Relaxed structures from a DFT study of these cases:
- a 2-atom Ir cluster on bare RuAl(110)
- a single Ir adatom on bare RuAl(110)
- a 3-atom Ir cluster on bare RuAl(110)
- a 4-atom Ir cluster on bare RuAl(110)
- a 5-atom Ir cluster on bare RuAl(110)
- a 6-atom Ir cluster on bare RuAl(110)

They can include metastable forms and reference structures, such as a clean host or a free molecule. Learned potentials proposed many of the starting structures, and made any amorphous part.

A slab (Al32Ir3Ru32, net moment 1.2 μB), relaxed in r2SCAN+rVV10 with the first 32 atoms held:
67
Lattice="11.9071 0 0 -5.9535 8.4196 0 0 0 24.8" pbc="T T F"
Al 1.488 0 2
Al 4.465 0 2
Al 7.442 0 2
Al 10.419 0 2
Ru 0 2.105 2
Ru 2.977 2.105 2
Ru 5.954 2.105 2
Ru 8.93 2.105 2
Al -1.488 4.21 2
Al 1.488 4.21 2
Al 4.465 4.21 2
Al 7.442 4.21 2
Ru -2.977 6.315 2
Ru 0 6.315 2
Ru 2.977 6.315 2
Ru 5.954 6.315 2
Ru 0 0 4.105
Ru 2.977 0 4.105
Ru 5.954 0 4.105
Ru 8.93 0 4.105
Al -1.488 2.105 4.105
Al 1.488 2.105 4.105
Al 4.465 2.105 4.105
Al 7.442 2.105 4.105
Ru -2.977 4.21 4.105
Ru 0 4.21 4.105
Ru 2.977 4.21 4.105
Ru 5.954 4.21 4.105
Al -4.465 6.315 4.105
Al -1.488 6.315 4.105
Al 1.488 6.315 4.105
Al 4.465 6.315 4.105
Al 1.533 0.001 6.126
Al 7.384 0.01 6.077
Al -1.431 4.2 6.077
Al 4.42 4.209 6.126
Al 4.469 0.008 6.199
Al 10.433 0.002 6.199
Ru -0.01 2.078 6.233
Ru 2.977 2.105 6.183
Ru 5.964 2.132 6.233
Al 1.485 4.202 6.199
Al 7.427 4.208 6.199
Ru -2.948 6.271 6.21
Ru 0 6.315 6.185
Ru 2.948 6.359 6.21
Ru 5.954 6.315 6.286
Ru 8.93 2.105 6.379
Ru 6.069 0.021 8.295
Ru 2.956 0.055 8.29
Ru 8.604 0.069 8.309
Al 4.483 2.033 8.299
Al 1.471 2.177 8.299
Ru -2.651 4.142 8.308
Ru -0.116 4.189 8.295
Ru 2.998 4.155 8.29
Ru 5.69 4.309 8.343
Al 1.436 6.16 8.289
Al -4.23 6.25 8.293
Al 4.23 6.38 8.293
Al -1.436 6.47 8.289
Ru -5.69 8.321 8.343
Al 10.561 1.892 8.448
Al 7.299 2.318 8.448
Ir 7.597 4.363 10.022
Ir 5.954 6.315 10
Ir 4.311 8.267 10.022

A slab (Al32Ir3Ru32), relaxed in RPBE with the first 32 atoms held:
67
Lattice="11.9071 0 0 -5.9535 8.4196 0 0 0 24.8" pbc="T T F"
Al 1.488 0 2
Al 4.465 0 2
Al 7.442 0 2
Al 10.419 0 2
Ru 0 2.105 2
Ru 2.977 2.105 2
Ru 5.954 2.105 2
Ru 8.93 2.105 2
Al -1.488 4.21 2
Al 1.488 4.21 2
Al 4.465 4.21 2
Al 7.442 4.21 2
Ru -2.977 6.315 2
Ru 0 6.315 2
Ru 2.977 6.315 2
Ru 5.954 6.315 2
Ru 0 0 4.105
Ru 2.977 0 4.105
Ru 5.954 0 4.105
Ru 8.93 0 4.105
Al -1.488 2.105 4.105
Al 1.488 2.105 4.105
Al 4.465 2.105 4.105
Al 7.442 2.105 4.105
Ru -2.977 4.21 4.105
Ru 0 4.21 4.105
Ru 2.977 4.21 4.105
Ru 5.954 4.21 4.105
Al -4.465 6.315 4.105
Al -1.488 6.315 4.105
Al 1.488 6.315 4.105
Al 4.465 6.315 4.105
Al 7.404 0.01 6.156
Ru 2.977 2.105 6.226
Al -1.45 4.2 6.156
Al 4.437 4.212 6.206
Ru 0 6.315 6.226
Al -4.437 8.418 6.206
Al 4.472 0.009 6.252
Al 10.424 0 6.252
Ru -0.013 2.08 6.275
Ru 5.966 2.13 6.275
Al 1.482 4.201 6.252
Al 7.437 4.21 6.252
Ru -2.959 6.289 6.251
Ru 2.959 6.341 6.252
Ru 5.954 6.315 6.31
Ru 8.93 2.105 6.375
Ru 6.066 0.004 8.377
Ru 8.731 0.029 8.425
Ru 2.964 0.077 8.376
Al 4.512 2.059 8.401
Al 1.442 2.15 8.401
Ru 2.99 4.133 8.376
Ru -2.778 4.181 8.425
Ru -0.112 4.205 8.377
Al 1.457 6.185 8.386
Al -4.293 6.322 8.39
Al 4.293 6.308 8.39
Al -1.457 6.444 8.386
Ru 5.847 4.247 8.464
Ru -5.847 8.383 8.463
Al 10.476 1.985 8.553
Al 7.384 2.225 8.553
Ir 5.954 6.314 10.21
Ir 7.587 4.385 10.293
Ir 4.32 8.244 10.293

A slab (Al32Ir3Ru32, net moment 2.1 μB), relaxed in r2SCAN+rVV10 with the first 32 atoms held:
67
Lattice="11.9071 0 0 -5.9535 8.4196 0 0 0 24.8" pbc="T T F"
Al 1.488 0 2
Al 4.465 0 2
Al 7.442 0 2
Al 10.419 0 2
Ru 0 2.105 2
Ru 2.977 2.105 2
Ru 5.954 2.105 2
Ru 8.93 2.105 2
Al -1.488 4.21 2
Al 1.488 4.21 2
Al 4.465 4.21 2
Al 7.442 4.21 2
Ru -2.977 6.315 2
Ru 0 6.315 2
Ru 2.977 6.315 2
Ru 5.954 6.315 2
Ru 0 0 4.105
Ru 2.977 0 4.105
Ru 5.954 0 4.105
Ru 8.93 0 4.105
Al -1.488 2.105 4.105
Al 1.488 2.105 4.105
Al 4.465 2.105 4.105
Al 7.442 2.105 4.105
Ru -2.977 4.21 4.105
Ru 0 4.21 4.105
Ru 2.977 4.21 4.105
Ru 5.954 4.21 4.105
Al -4.465 6.315 4.105
Al -1.488 6.315 4.105
Al 1.488 6.315 4.105
Al 4.465 6.315 4.105
Al 4.441 0.017 6.172
Al 7.442 0.003 6.202
Al 10.442 0.017 6.172
Ru 0.017 2.114 6.214
Ru 2.959 2.114 6.214
Ru 5.971 2.096 6.214
Ru 8.913 2.096 6.214
Al -1.512 4.193 6.172
Al 1.489 4.207 6.202
Al 4.489 4.193 6.172
Al 7.442 4.215 6.205
Ru -2.983 6.315 6.186
Ru -0.033 6.315 6.188
Ru 3.01 6.315 6.188
Ru 5.96 6.315 6.186
Al -4.465 8.414 6.204
Al 1.488 6.315 8.058
Al -1.488 2.104 8.291
Al 1.489 2.064 8.346
Al 4.465 2.104 8.291
Al 7.441 2.147 8.346
Ru -2.963 4.23 8.296
Ru 5.939 4.231 8.296
Al -4.465 6.313 8.296
Al -1.491 6.315 8.278
Al 4.468 6.316 8.277
Ru -2.964 8.399 8.296
Ru 5.942 8.399 8.296
Ru 5.926 0.04 8.364
Ru 8.958 0.04 8.364
Ru -0.028 4.17 8.364
Ru 3.005 4.17 8.364
Ir 1.489 5 10.082
Ir 1.488 7.628 10.083
Ir 1.489 6.314 12.052

A slab (Al32Ir3Ru32), relaxed in RPBE with the first 32 atoms held:
67
Lattice="11.9071 0 0 -5.9535 8.4196 0 0 0 24.8" pbc="T T F"
Al 1.488 0 2
Al 4.465 0 2
Al 7.442 0 2
Al 10.419 0 2
Ru 0 2.105 2
Ru 2.977 2.105 2
Ru 5.954 2.105 2
Ru 8.93 2.105 2
Al -1.488 4.21 2
Al 1.488 4.21 2
Al 4.465 4.21 2
Al 7.442 4.21 2
Ru -2.977 6.315 2
Ru 0 6.315 2
Ru 2.977 6.315 2
Ru 5.954 6.315 2
Ru 0 0 4.105
Ru 2.977 0 4.105
Ru 5.954 0 4.105
Ru 8.93 0 4.105
Al -1.488 2.105 4.105
Al 1.488 2.105 4.105
Al 4.465 2.105 4.105
Al 7.442 2.105 4.105
Ru -2.977 4.21 4.105
Ru 0 4.21 4.105
Ru 2.977 4.21 4.105
Ru 5.954 4.21 4.105
Al -4.465 6.315 4.105
Al -1.488 6.315 4.105
Al 1.488 6.315 4.105
Al 4.465 6.315 4.105
Al 4.444 0.017 6.225
Al 10.44 0.017 6.225
Al -1.51 4.194 6.225
Al 4.487 4.194 6.225
Ru -2.984 6.315 6.232
Ru -0.031 6.315 6.241
Ru 3.008 6.315 6.241
Ru 5.96 6.315 6.232
Ru 0.017 2.117 6.262
Ru 2.961 2.117 6.262
Ru 5.97 2.093 6.262
Ru 8.914 2.093 6.262
Al 1.488 4.211 6.259
Al 7.442 4.213 6.252
Al -4.465 8.417 6.252
Al 1.488 8.419 6.26
Al 1.488 6.315 8.185
Al -1.488 2.104 8.403
Al 4.465 2.104 8.402
Ru -2.967 4.226 8.386
Ru 5.943 4.226 8.386
Al -4.465 6.313 8.411
Al -1.496 6.315 8.391
Al 4.473 6.316 8.391
Ru -2.968 8.403 8.386
Ru 5.945 8.403 8.386
Ru 5.926 0.035 8.473
Ru 8.957 0.035 8.473
Al 1.489 2.07 8.46
Al 7.441 2.141 8.461
Ru -0.027 4.175 8.472
Ru 3.005 4.175 8.473
Ir 1.489 4.977 10.253
Ir 1.488 7.652 10.254
Ir 1.488 6.314 12.235

A slab (Al32Ir4Ru32), relaxed in PBEsol with the first 32 atoms held:
68
Lattice="11.9071 0 0 -5.9535 8.4196 0 0 0 24.8" pbc="T T F"
Al 1.488 0 2
Al 4.465 0 2
Al 7.442 0 2
Al 10.419 0 2
Ru 0 2.105 2
Ru 2.977 2.105 2
Ru 5.954 2.105 2
Ru 8.93 2.105 2
Al -1.488 4.21 2
Al 1.488 4.21 2
Al 4.465 4.21 2
Al 7.442 4.21 2
Ru -2.977 6.315 2
Ru 0 6.315 2
Ru 2.977 6.315 2
Ru 5.954 6.315 2
Ru 0 0 4.105
Ru 2.977 0 4.105
Ru 5.954 0 4.105
Ru 8.93 0 4.105
Al -1.488 2.105 4.105
Al 1.488 2.105 4.105
Al 4.465 2.105 4.105
Al 7.442 2.105 4.105
Ru -2.977 4.21 4.105
Ru 0 4.21 4.105
Ru 2.977 4.21 4.105
Ru 5.954 4.21 4.105
Al -4.465 6.315 4.105
Al -1.488 6.315 4.105
Al 1.488 6.315 4.105
Al 4.465 6.315 4.105
Ru 0 6.315 6.145
Al 1.481 0.006 6.205
Al 4.427 0.01 6.172
Al 7.48 0.01 6.171
Al 10.426 0.006 6.206
Ru 0.001 2.12 6.221
Ru 2.977 2.105 6.216
Ru 5.953 2.09 6.221
Ru 8.93 2.105 6.216
Al -1.526 4.2 6.171
Al 1.526 4.2 6.171
Al 4.473 4.205 6.205
Al 7.435 4.204 6.206
Ru -3.013 6.314 6.171
Ru 3.013 6.315 6.171
Ru 5.954 6.315 6.209
Al -1.505 6.314 8.066
Al 1.505 6.315 8.066
Ru 5.955 0.117 8.252
Ru -0.001 4.094 8.252
Ru 5.951 4.249 8.288
Ru 5.956 8.381 8.288
Ru 3.013 0.018 8.397
Ru 8.892 0.02 8.398
Al 1.502 2.038 8.35
Al 10.408 2.035 8.35
Al 4.452 2.172 8.35
Al 7.453 2.175 8.35
Ru -2.938 4.19 8.398
Ru 2.941 4.193 8.397
Al -4.423 6.312 8.359
Al 4.423 6.318 8.359
Ir -1.277 5.104 10.158
Ir 1.278 5.103 10.157
Ir -1.278 7.526 10.157
Ir 1.277 7.526 10.158

A slab (Al32Ir4Ru32), relaxed in PBEsol with the first 32 atoms held:
68
Lattice="11.9071 0 0 -5.9535 8.4196 0 0 0 24.8" pbc="T T F"
Al 1.488 0 2
Al 4.465 0 2
Al 7.442 0 2
Al 10.419 0 2
Ru 0 2.105 2
Ru 2.977 2.105 2
Ru 5.954 2.105 2
Ru 8.93 2.105 2
Al -1.488 4.21 2
Al 1.488 4.21 2
Al 4.465 4.21 2
Al 7.442 4.21 2
Ru -2.977 6.315 2
Ru 0 6.315 2
Ru 2.977 6.315 2
Ru 5.954 6.315 2
Ru 0 0 4.105
Ru 2.977 0 4.105
Ru 5.954 0 4.105
Ru 8.93 0 4.105
Al -1.488 2.105 4.105
Al 1.488 2.105 4.105
Al 4.465 2.105 4.105
Al 7.442 2.105 4.105
Ru -2.977 4.21 4.105
Ru 0 4.21 4.105
Ru 2.977 4.21 4.105
Ru 5.954 4.21 4.105
Al -4.465 6.315 4.105
Al -1.488 6.315 4.105
Al 1.488 6.315 4.105
Al 4.465 6.315 4.105
Al 7.477 0.005 6.12
Al -1.585 4.229 6.103
Al 1.613 4.238 6.107
Al 7.383 4.196 6.149
Al 1.478 0.01 6.173
Al 10.441 0.015 6.182
Ru 5.923 2.082 6.206
Ru 8.94 2.111 6.23
Al 4.479 4.214 6.195
Ru -3.002 6.314 6.249
Ru 2.999 6.329 6.221
Ru 5.946 6.322 6.185
Al -1.512 8.398 6.173
Ru 2.989 2.093 6.251
Ru 0.014 2.168 6.271
Ru 0.012 6.287 6.28
Ru 0.029 4.052 8.031
Ru 8.934 0.028 8.239
Ru 5.999 0.077 8.217
Ru 0.016 0.008 8.262
Al 7.394 2.12 8.314
Ru 8.828 4.149 8.287
Ru 5.945 4.239 8.293
Al -1.521 6.218 8.311
Al 4.475 6.33 8.338
Al 7.413 6.33 8.333
Ru 2.994 0.003 8.36
Al 1.569 2.05 8.438
Al 4.455 2.166 8.416
Ru 2.941 4.229 8.38
Al 1.51 6.43 8.363
Al 10.389 2.047 8.461
Ir -1.405 4.353 10.021
Ir 1.179 4.751 10.09
Ir -1.246 7.861 10.075
Ir -0.478 6.068 11.464

A slab (Al32Ir4Ru32, net moment 3.4 μB), relaxed in r2SCAN+rVV10 with the first 32 atoms held:
68
Lattice="11.9071 0 0 -5.9535 8.4196 0 0 0 24.8" pbc="T T F"
Al 1.488 0 2
Al 4.465 0 2
Al 7.442 0 2
Al 10.419 0 2
Ru 0 2.105 2
Ru 2.977 2.105 2
Ru 5.954 2.105 2
Ru 8.93 2.105 2
Al -1.488 4.21 2
Al 1.488 4.21 2
Al 4.465 4.21 2
Al 7.442 4.21 2
Ru -2.977 6.315 2
Ru 0 6.315 2
Ru 2.977 6.315 2
Ru 5.954 6.315 2
Ru 0 0 4.105
Ru 2.977 0 4.105
Ru 5.954 0 4.105
Ru 8.93 0 4.105
Al -1.488 2.105 4.105
Al 1.488 2.105 4.105
Al 4.465 2.105 4.105
Al 7.442 2.105 4.105
Ru -2.977 4.21 4.105
Ru 0 4.21 4.105
Ru 2.977 4.21 4.105
Ru 5.954 4.21 4.105
Al -4.465 6.315 4.105
Al -1.488 6.315 4.105
Al 1.488 6.315 4.105
Al 4.465 6.315 4.105
Al 1.477 0.003 6.208
Al 4.43 0.01 6.174
Al 7.477 0.01 6.174
Al 10.43 0.003 6.208
Ru 0 2.119 6.217
Ru 2.977 2.105 6.217
Ru 5.954 2.091 6.217
Ru 8.93 2.105 6.217
Al -1.524 4.2 6.173
Al 1.524 4.2 6.173
Al 4.477 4.207 6.207
Al 7.431 4.207 6.208
Ru -3.007 6.315 6.181
Ru 0 6.315 6.164
Ru 3.008 6.315 6.181
Ru 5.954 6.315 6.209
Al -1.512 6.314 8.078
Al 1.512 6.315 8.078
Ru 5.954 0.107 8.276
Al 1.498 2.039 8.322
Al 10.41 2.038 8.322
Al 4.456 2.171 8.322
Al 7.451 2.172 8.322
Ru 0 4.103 8.275
Ru 5.953 4.247 8.312
Al -4.43 6.314 8.33
Al 4.43 6.316 8.33
Ru 5.954 8.383 8.312
Ru 3.011 0.019 8.416
Ru 8.895 0.019 8.416
Ru -2.941 4.191 8.416
Ru 2.942 4.191 8.416
Ir -1.286 5.105 10.175
Ir 1.286 5.105 10.175
Ir -1.286 7.524 10.175
Ir 1.286 7.524 10.175

A slab (Al32Ir4Ru32), relaxed in RPBE with the first 32 atoms held:
68
Lattice="11.9071 0 0 -5.9535 8.4196 0 0 0 24.8" pbc="T T F"
Al 1.488 0 2
Al 4.465 0 2
Al 7.442 0 2
Al 10.419 0 2
Ru 0 2.105 2
Ru 2.977 2.105 2
Ru 5.954 2.105 2
Ru 8.93 2.105 2
Al -1.488 4.21 2
Al 1.488 4.21 2
Al 4.465 4.21 2
Al 7.442 4.21 2
Ru -2.977 6.315 2
Ru 0 6.315 2
Ru 2.977 6.315 2
Ru 5.954 6.315 2
Ru 0 0 4.105
Ru 2.977 0 4.105
Ru 5.954 0 4.105
Ru 8.93 0 4.105
Al -1.488 2.105 4.105
Al 1.488 2.105 4.105
Al 4.465 2.105 4.105
Al 7.442 2.105 4.105
Ru -2.977 4.21 4.105
Ru 0 4.21 4.105
Ru 2.977 4.21 4.105
Ru 5.954 4.21 4.105
Al -4.465 6.315 4.105
Al -1.488 6.315 4.105
Al 1.488 6.315 4.105
Al 4.465 6.315 4.105
Al 4.435 0.005 6.233
Al 7.473 0.006 6.233
Al -1.519 4.204 6.233
Al 1.519 4.204 6.233
Ru -3.008 6.315 6.233
Ru 0 6.315 6.21
Ru 3.009 6.315 6.233
Al 1.478 0.005 6.258
Al 10.429 0.006 6.259
Ru 0 2.123 6.263
Ru 2.977 2.105 6.266
Ru 5.954 2.087 6.263
Ru 8.93 2.105 6.266
Al 4.476 4.204 6.258
Al 7.432 4.204 6.259
Ru 5.954 6.315 6.26
Al -1.503 6.315 8.196
Al 1.503 6.315 8.196
Ru 5.954 0.102 8.385
Al 1.495 2.047 8.435
Al 10.413 2.046 8.435
Al 4.459 2.163 8.435
Al 7.447 2.163 8.435
Ru 0 4.108 8.385
Ru 5.953 4.246 8.401
Ru 5.954 8.384 8.401
Ru 3.002 0.02 8.515
Ru 8.905 0.021 8.515
Ru -2.951 4.189 8.515
Ru 2.952 4.19 8.515
Al -4.431 6.314 8.456
Al 4.431 6.316 8.456
Ir -1.295 5.092 10.344
Ir 1.296 5.092 10.343
Ir -1.296 7.537 10.343
Ir 1.296 7.537 10.344

A slab (Al32Ir4Ru32, net moment 4.2 μB), relaxed in r2SCAN+rVV10 with the first 32 atoms held:
68
Lattice="11.9071 0 0 -5.9535 8.4196 0 0 0 24.8" pbc="T T F"
Al 1.488 0 2
Al 4.465 0 2
Al 7.442 0 2
Al 10.419 0 2
Ru 0 2.105 2
Ru 2.977 2.105 2
Ru 5.954 2.105 2
Ru 8.93 2.105 2
Al -1.488 4.21 2
Al 1.488 4.21 2
Al 4.465 4.21 2
Al 7.442 4.21 2
Ru -2.977 6.315 2
Ru 0 6.315 2
Ru 2.977 6.315 2
Ru 5.954 6.315 2
Ru 0 0 4.105
Ru 2.977 0 4.105
Ru 5.954 0 4.105
Ru 8.93 0 4.105
Al -1.488 2.105 4.105
Al 1.488 2.105 4.105
Al 4.465 2.105 4.105
Al 7.442 2.105 4.105
Ru -2.977 4.21 4.105
Ru 0 4.21 4.105
Ru 2.977 4.21 4.105
Ru 5.954 4.21 4.105
Al -4.465 6.315 4.105
Al -1.488 6.315 4.105
Al 1.488 6.315 4.105
Al 4.465 6.315 4.105
Al 7.48 0.005 6.121
Al -1.589 4.229 6.1
Al 1.61 4.234 6.109
Al 1.476 0.008 6.175
Al 10.438 0.009 6.198
Ru 2.992 2.094 6.247
Ru 5.922 2.086 6.205
Ru 8.941 2.106 6.225
Al 4.483 4.22 6.195
Al 7.386 4.199 6.157
Ru 2.995 6.325 6.223
Ru 5.949 6.324 6.189
Al -1.508 8.402 6.179
Ru 0.011 2.163 6.272
Ru -2.995 6.319 6.251
Ru 0.004 6.287 6.291
Ru 0.011 4.052 8.053
Ru 6.011 0.079 8.242
Ru 8.915 0.022 8.274
Al 7.397 2.135 8.28
Ru 8.849 4.145 8.309
Ru 5.938 4.242 8.319
Al -1.531 6.229 8.334
Al 4.472 6.337 8.319
Al 7.421 6.316 8.313
Al 1.51 6.414 8.339
Ru -5.925 8.415 8.291
Ru 2.992 0.007 8.38
Al 10.386 2.027 8.43
Al 1.57 2.051 8.392
Al 4.458 2.163 8.387
Ru 2.947 4.228 8.396
Ir -1.391 4.334 10.056
Ir 1.189 4.767 10.095
Ir -1.232 7.881 10.099
Ir -0.468 6.071 11.479

A slab (Al32Ir4Ru32, net moment 0.6 μB), relaxed in RPBE with the first 32 atoms held:
68
Lattice="11.9071 0 0 -5.9535 8.4196 0 0 0 24.8" pbc="T T F"
Al 1.488 0 2
Al 4.465 0 2
Al 7.442 0 2
Al 10.419 0 2
Ru 0 2.105 2
Ru 2.977 2.105 2
Ru 5.954 2.105 2
Ru 8.93 2.105 2
Al -1.488 4.21 2
Al 1.488 4.21 2
Al 4.465 4.21 2
Al 7.442 4.21 2
Ru -2.977 6.315 2
Ru 0 6.315 2
Ru 2.977 6.315 2
Ru 5.954 6.315 2
Ru 0 0 4.105
Ru 2.977 0 4.105
Ru 5.954 0 4.105
Ru 8.93 0 4.105
Al -1.488 2.105 4.105
Al 1.488 2.105 4.105
Al 4.465 2.105 4.105
Al 7.442 2.105 4.105
Ru -2.977 4.21 4.105
Ru 0 4.21 4.105
Ru 2.977 4.21 4.105
Ru 5.954 4.21 4.105
Al -4.465 6.315 4.105
Al -1.488 6.315 4.105
Al 1.488 6.315 4.105
Al 4.465 6.315 4.105
Al 1.475 0.009 6.228
Al 7.473 0.004 6.177
Al 10.441 0.012 6.241
Al -1.563 4.221 6.162
Al 1.587 4.224 6.17
Al 4.477 4.214 6.248
Al 7.393 4.196 6.208
Ru 5.948 6.322 6.237
Al -1.509 8.4 6.234
Ru 2.991 2.092 6.299
Ru 5.924 2.083 6.255
Ru 8.94 2.108 6.275
Ru 0.008 2.158 6.298
Ru -2.994 6.314 6.3
Ru 0.008 6.292 6.334
Ru 2.994 6.322 6.271
Ru 0.022 4.086 8.196
Ru 5.996 0.076 8.344
Ru 0.019 0.001 8.383
Ru 8.935 0.038 8.356
Al 7.4 2.131 8.403
Ru 5.935 4.237 8.405
Ru 8.857 4.154 8.411
Al -1.518 6.244 8.434
Al 4.469 6.335 8.434
Al 7.42 6.316 8.428
Ru 2.983 0.007 8.482
Al 1.545 2.065 8.5
Al 4.449 2.155 8.52
Ru 2.945 4.23 8.51
Al 1.512 6.421 8.458
Al 10.411 2.065 8.553
Ir -1.406 4.401 10.226
Ir 1.202 4.802 10.278
Ir -1.251 7.885 10.256
Ir -0.482 6.116 11.736

A slab (Al32Ir5Ru32), relaxed in PBEsol with the first 32 atoms held:
69
Lattice="11.9071 0 0 -5.9535 8.4196 0 0 0 24.8" pbc="T T F"
Al 1.488 0 2
Al 4.465 0 2
Al 7.442 0 2
Al 10.419 0 2
Ru 0 2.105 2
Ru 2.977 2.105 2
Ru 5.954 2.105 2
Ru 8.93 2.105 2
Al -1.488 4.21 2
Al 1.488 4.21 2
Al 4.465 4.21 2
Al 7.442 4.21 2
Ru -2.977 6.315 2
Ru 0 6.315 2
Ru 2.977 6.315 2
Ru 5.954 6.315 2
Ru 0 0 4.105
Ru 2.977 0 4.105
Ru 5.954 0 4.105
Ru 8.93 0 4.105
Al -1.488 2.105 4.105
Al 1.488 2.105 4.105
Al 4.465 2.105 4.105
Al 7.442 2.105 4.105
Ru -2.977 4.21 4.105
Ru 0 4.21 4.105
Ru 2.977 4.21 4.105
Ru 5.954 4.21 4.105
Al -4.465 6.315 4.105
Al -1.488 6.315 4.105
Al 1.488 6.315 4.105
Al 4.465 6.315 4.105
Al 10.429 0 6.215
Ru 0.036 2.105 6.156
Ru 2.943 2.105 6.17
Ru 5.953 2.105 6.16
Ru 8.948 2.105 6.172
Al -1.478 4.21 6.215
Al 1.484 4.233 6.196
Al 4.419 4.22 6.169
Al 7.476 4.224 6.194
Ru -2.972 6.3 6.218
Ru -0.011 6.327 6.227
Ru 2.981 6.33 6.218
Ru 5.943 6.302 6.226
Al -4.469 8.397 6.196
Al -1.534 8.409 6.169
Al 1.522 8.406 6.195
Al 4.444 2.104 8.069
Al 7.427 2.106 8.109
Al -1.367 2.104 8.156
Al 1.524 2.105 8.325
Ru 0.043 4.213 8.302
Ru 5.905 4.345 8.272
Al -4.421 6.319 8.347
Al 1.532 6.31 8.347
Ru -0.048 8.285 8.274
Ru -5.91 8.415 8.302
Ru 8.916 0.045 8.449
Ru 2.98 4.233 8.401
Ru 8.916 4.166 8.448
Al -1.536 6.228 8.351
Al 4.417 6.402 8.351
Ru -2.972 8.396 8.401
Ir 7.126 0.836 10.198
Ir 4.593 0.891 10.166
Ir 9.291 2.11 10.196
Ir 4.591 3.321 10.165
Ir 7.124 3.378 10.198

A slab (Al32Ir5Ru32), relaxed in PBEsol with the first 32 atoms held:
69
Lattice="11.9071 0 0 -5.9535 8.4196 0 0 0 24.8" pbc="T T F"
Al 1.488 0 2
Al 4.465 0 2
Al 7.442 0 2
Al 10.419 0 2
Ru 0 2.105 2
Ru 2.977 2.105 2
Ru 5.954 2.105 2
Ru 8.93 2.105 2
Al -1.488 4.21 2
Al 1.488 4.21 2
Al 4.465 4.21 2
Al 7.442 4.21 2
Ru -2.977 6.315 2
Ru 0 6.315 2
Ru 2.977 6.315 2
Ru 5.954 6.315 2
Ru 0 0 4.105
Ru 2.977 0 4.105
Ru 5.954 0 4.105
Ru 8.93 0 4.105
Al -1.488 2.105 4.105
Al 1.488 2.105 4.105
Al 4.465 2.105 4.105
Al 7.442 2.105 4.105
Ru -2.977 4.21 4.105
Ru 0 4.21 4.105
Ru 2.977 4.21 4.105
Ru 5.954 4.21 4.105
Al -4.465 6.315 4.105
Al -1.488 6.315 4.105
Al 1.488 6.315 4.105
Al 4.465 6.315 4.105
Ru 8.93 2.105 6.139
Ru 0.036 2.105 6.179
Ru 2.977 2.105 6.204
Ru 5.918 2.105 6.179
Al -1.441 4.218 6.165
Al 1.502 4.217 6.203
Al 4.452 4.217 6.203
Al 7.394 4.218 6.165
Ru -2.977 6.297 6.221
Ru 0 6.315 6.228
Ru 2.977 6.333 6.221
Ru 5.954 6.315 6.228
Al -4.451 8.413 6.203
Al -1.502 8.413 6.203
Al 1.441 8.412 6.165
Al 4.513 8.412 6.165
Al -1.48 2.105 8.076
Al 7.434 2.105 8.076
Ru -2.977 4.357 8.21
Ru 2.977 8.273 8.21
Ru 2.976 0.034 8.295
Al 1.461 2.106 8.347
Al 4.492 2.104 8.347
Ru 2.977 4.176 8.295
Ru -0.038 4.219 8.408
Ru 5.991 4.218 8.408
Al 1.469 6.243 8.365
Al 4.485 6.244 8.364
Al -4.485 6.386 8.364
Al -1.469 6.386 8.365
Ru 0.038 8.411 8.408
Ru 5.916 8.411 8.408
Ir 7.665 0.855 10.147
Ir 10.196 0.855 10.146
Ir -1.712 3.355 10.147
Ir 7.665 3.354 10.146
Ir 8.93 2.105 12.003

A slab (Al32Ir5Ru32, net moment 2.8 μB), relaxed in r2SCAN+rVV10 with the first 32 atoms held:
69
Lattice="11.9071 0 0 -5.9535 8.4196 0 0 0 24.8" pbc="T T F"
Al 1.488 0 2
Al 4.465 0 2
Al 7.442 0 2
Al 10.419 0 2
Ru 0 2.105 2
Ru 2.977 2.105 2
Ru 5.954 2.105 2
Ru 8.93 2.105 2
Al -1.488 4.21 2
Al 1.488 4.21 2
Al 4.465 4.21 2
Al 7.442 4.21 2
Ru -2.977 6.315 2
Ru 0 6.315 2
Ru 2.977 6.315 2
Ru 5.954 6.315 2
Ru 0 0 4.105
Ru 2.977 0 4.105
Ru 5.954 0 4.105
Ru 8.93 0 4.105
Al -1.488 2.105 4.105
Al 1.488 2.105 4.105
Al 4.465 2.105 4.105
Al 7.442 2.105 4.105
Ru -2.977 4.21 4.105
Ru 0 4.21 4.105
Ru 2.977 4.21 4.105
Ru 5.954 4.21 4.105
Al -4.465 6.315 4.105
Al -1.488 6.315 4.105
Al 1.488 6.315 4.105
Al 4.465 6.315 4.105
Al 10.43 0 6.217
Ru 0.031 2.105 6.161
Ru 2.95 2.105 6.182
Ru 5.955 2.105 6.179
Ru 8.944 2.105 6.178
Al -1.477 4.21 6.217
Al 1.479 4.229 6.199
Al 4.424 4.218 6.173
Al 7.474 4.226 6.196
Ru -2.97 6.305 6.216
Ru -0.012 6.324 6.222
Ru 2.983 6.325 6.216
Ru 5.942 6.305 6.222
Al -4.474 8.401 6.199
Al -1.529 8.411 6.173
Al 1.521 8.403 6.196
Al -1.382 2.105 8.143
Al 4.442 2.105 8.083
Al 7.439 2.105 8.119
Ru 0.037 0.002 8.328
Al 1.511 2.105 8.292
Ru 0.037 4.208 8.328
Ru 5.912 4.336 8.299
Al -1.531 6.233 8.323
Al -4.425 6.324 8.311
Al 1.528 6.306 8.311
Al 4.421 6.397 8.322
Ru -0.042 8.294 8.299
Ru 2.978 4.229 8.425
Ru -2.976 8.401 8.425
Ru 8.916 0.038 8.461
Ru 8.916 4.173 8.461
Ir 7.141 0.841 10.221
Ir 4.588 0.893 10.187
Ir 9.322 2.105 10.203
Ir 4.589 3.318 10.187
Ir 7.141 3.369 10.221
